Relaxed structures: Pnma Ir2Si(001) on Fm-3m Al(100)

3 cells of Ir2Si(001) on 8 of Al(100), with [010] along [001]; the film is strained by +0.7% and +0.0% in the plane and −0.2% along its normal. The learned potential PET-MAD placed the film on the substrate, for up to three pairs of terminations. DFT then relaxed up to 6 Å on each side of the interface, with the rest of the substrate held and the rest of the film rigid, and the same atoms of each slab alone.

The interface (48 Al, 48 Ir and 24 Si atoms), relaxed in r2SCAN+rVV10:
120
Lattice="2.8127 2.8127 0 -11.2508 11.2508 0 0 0 40.32" pbc="T T F"
Al 1.404 1.403 7.197
Al -1.409 4.216 7.197
Al 1.404 4.216 7.197
Al -4.221 7.028 7.197
Al -1.409 7.028 7.197
Al -7.034 9.841 7.197
Al -4.221 9.841 7.197
Al -7.034 12.654 7.197
Al -0.002 2.811 9.227
Al 2.81 2.811 9.227
Al -2.815 5.624 9.227
Al -0.002 5.624 9.227
Al -5.628 8.436 9.227
Al -2.815 8.436 9.227
Al -8.441 11.249 9.227
Al -5.628 11.249 9.227
Al 1.406 1.406 11.241
Al -4.219 4.219 11.241
Al -1.407 4.219 11.241
Al 1.406 4.219 11.241
Al -7.032 7.032 11.241
Al -4.219 7.031 11.241
Al -9.845 9.844 11.241
Al -7.032 9.844 11.241
Al -5.633 5.633 13.228
Al -2.804 5.617 13.202
Al -8.464 8.464 13.239
Al -5.655 8.468 13.195
Al -2.787 2.787 13.304
Al 0.028 2.785 13.269
Al -11.235 11.235 13.323
Al -8.444 11.257 13.299
Al -4.225 4.226 15.173
Al -4.301 7.114 15.162
Al -6.982 9.795 15.239
Al -1.351 1.352 15.336
Al -1.378 4.191 15.329
Al -7.062 7.063 15.256
Al -9.825 9.826 15.443
Al -9.799 12.613 15.413
Al -2.916 5.73 16.851
Al -0.047 2.861 17.202
Al -8.245 11.059 17.238
Al -5.479 8.293 17.356
Al -8.296 8.298 17.501
Al -3.163 3.164 17.81
Al -0.028 0.03 17.885
Al -5.18 5.182 18.294
Ir -6.824 6.826 19.005
Ir -6.886 9.7 19.009
Ir -2.906 5.721 19.243
Ir 0.822 1.993 19.267
Si -0.817 3.632 19.675
Si -8.453 11.269 19.743
Si -4.603 7.418 19.781
Ir -3.094 3.096 20.225
Ir -10.674 10.677 20.293
Ir -5.088 5.09 20.913
Ir -8.817 8.819 20.933
Ir -1.299 1.301 21.026
Si -6.474 9.289 21.541
Si 0.956 1.859 21.804
Si -2.824 5.639 21.781
Ir -1.1 3.915 22.054
Ir -4.843 7.657 22.074
Ir -8.599 11.414 22.079
Ir -3.722 3.724 23.097
Ir -7.476 7.478 23.086
Ir -11.199 11.201 23.139
Si -2.01 2.011 23.326
Si -5.77 5.772 23.288
Si -9.442 9.444 23.273
Ir 0.28 2.534 24.09
Ir -3.466 6.281 24.103
Ir -7.223 10.038 24.072
Ir -1.611 4.427 24.815
Ir -5.362 8.177 24.815
Ir -9.112 11.927 24.815
Si 2.688 2.932 25.576
Si -1.062 6.683 25.576
Si -4.812 10.433 25.576
Ir -1.827 1.829 25.782
Ir -5.577 5.58 25.782
Ir -9.327 9.33 25.782
Ir 0.776 2.037 26.906
Ir -2.974 5.787 26.906
Ir -6.724 9.538 26.906
Si -0.925 3.741 27.111
Si -4.675 7.492 27.111
Si -8.425 11.242 27.111
Ir -0.377 5.998 27.873
Ir -4.127 9.748 27.873
Ir -7.877 13.498 27.873
Ir 1.486 4.137 28.59
Ir -2.264 7.887 28.59
Ir -6.014 11.637 28.59
Si 0.941 1.868 29.371
Si -2.809 5.618 29.371
Si -6.559 9.368 29.371
Ir -1.096 3.905 29.606
Ir -4.846 7.655 29.606
Ir -8.597 11.406 29.606
Ir -0.911 6.533 30.631
Ir -4.661 10.284 30.631
Ir -8.412 14.034 30.631
Si 0.815 4.807 30.868
Si -2.936 8.557 30.868
Si -6.686 12.307 30.868
Ir 0.286 2.522 31.713
Ir -3.464 6.273 31.713
Ir -7.215 10.023 31.713
Ir -1.648 4.458 32.44
Ir -5.398 8.208 32.44
Ir -9.148 11.958 32.44
Si 2.588 3.035 33.039
Si -1.162 6.785 33.039
Si -4.912 10.536 33.039
Ir 0.88 4.741 33.196
Ir -2.871 8.491 33.196
Ir -6.621 12.242 33.196

The strained slab of Pnma Ir2Si(001) alone (48 Ir and 24 Si atoms), relaxed in r2SCAN+rVV10:
72
Lattice="2.8127 2.8127 0 -11.2508 11.2508 0 0 0 26.88" pbc="T T F"
Ir 0.855 1.958 6.56
Ir -2.895 5.708 6.56
Ir -6.645 9.458 6.56
Si -0.845 3.658 6.701
Si -4.596 7.409 6.702
Si -8.346 11.159 6.701
Ir -3.122 3.123 7.307
Ir -6.872 6.873 7.307
Ir -10.623 10.623 7.307
Ir -1.301 1.302 8.078
Ir -5.052 5.052 8.078
Ir -8.802 8.802 8.078
Si 0.975 1.838 8.888
Si -2.775 5.588 8.888
Si -6.525 9.338 8.888
Ir -1.063 3.876 9.132
Ir -4.814 7.627 9.132
Ir -8.564 11.377 9.132
Ir -3.694 3.694 10.187
Ir -7.444 7.445 10.187
Ir -11.194 11.195 10.187
Si -1.981 1.981 10.396
Si -5.731 5.731 10.396
Si -9.481 9.482 10.396
Ir 0.294 2.519 11.185
Ir -3.456 6.269 11.184
Ir -7.206 10.02 11.184
Ir -1.589 4.402 11.913
Ir -5.339 8.153 11.913
Ir -9.089 11.903 11.913
Si 2.711 2.908 12.675
Si -1.039 6.658 12.675
Si -4.789 10.409 12.675
Ir -1.804 1.805 12.881
Ir -5.554 5.555 12.881
Ir -9.305 9.306 12.881
Ir 0.799 2.013 14.005
Ir -2.951 5.763 14.005
Ir -6.701 9.513 14.005
Si -0.902 3.717 14.21
Si -4.652 7.467 14.21
Si -8.402 11.218 14.21
Ir -0.354 5.973 14.971
Ir -4.104 9.724 14.971
Ir -7.854 13.474 14.971
Ir 1.509 4.112 15.689
Ir -2.241 7.863 15.689
Ir -5.991 11.613 15.689
Si 0.964 1.843 16.469
Si -2.786 5.594 16.469
Si -6.536 9.344 16.469
Ir -1.073 3.881 16.705
Ir -4.823 7.631 16.705
Ir -8.574 11.381 16.705
Ir -0.888 6.509 17.729
Ir -4.638 10.259 17.729
Ir -8.389 14.009 17.729
Si 0.838 4.782 17.967
Si -2.913 8.533 17.967
Si -6.663 12.283 17.967
Ir 0.309 2.498 18.812
Ir -3.441 6.248 18.812
Ir -7.192 9.999 18.812
Ir -1.625 4.433 19.538
Ir -5.375 8.183 19.538
Ir -9.126 11.934 19.538
Si 2.611 3.011 20.137
Si -1.139 6.761 20.137
Si -4.889 10.511 20.137
Ir 0.903 4.717 20.294
Ir -2.848 8.467 20.294
Ir -6.598 12.217 20.294
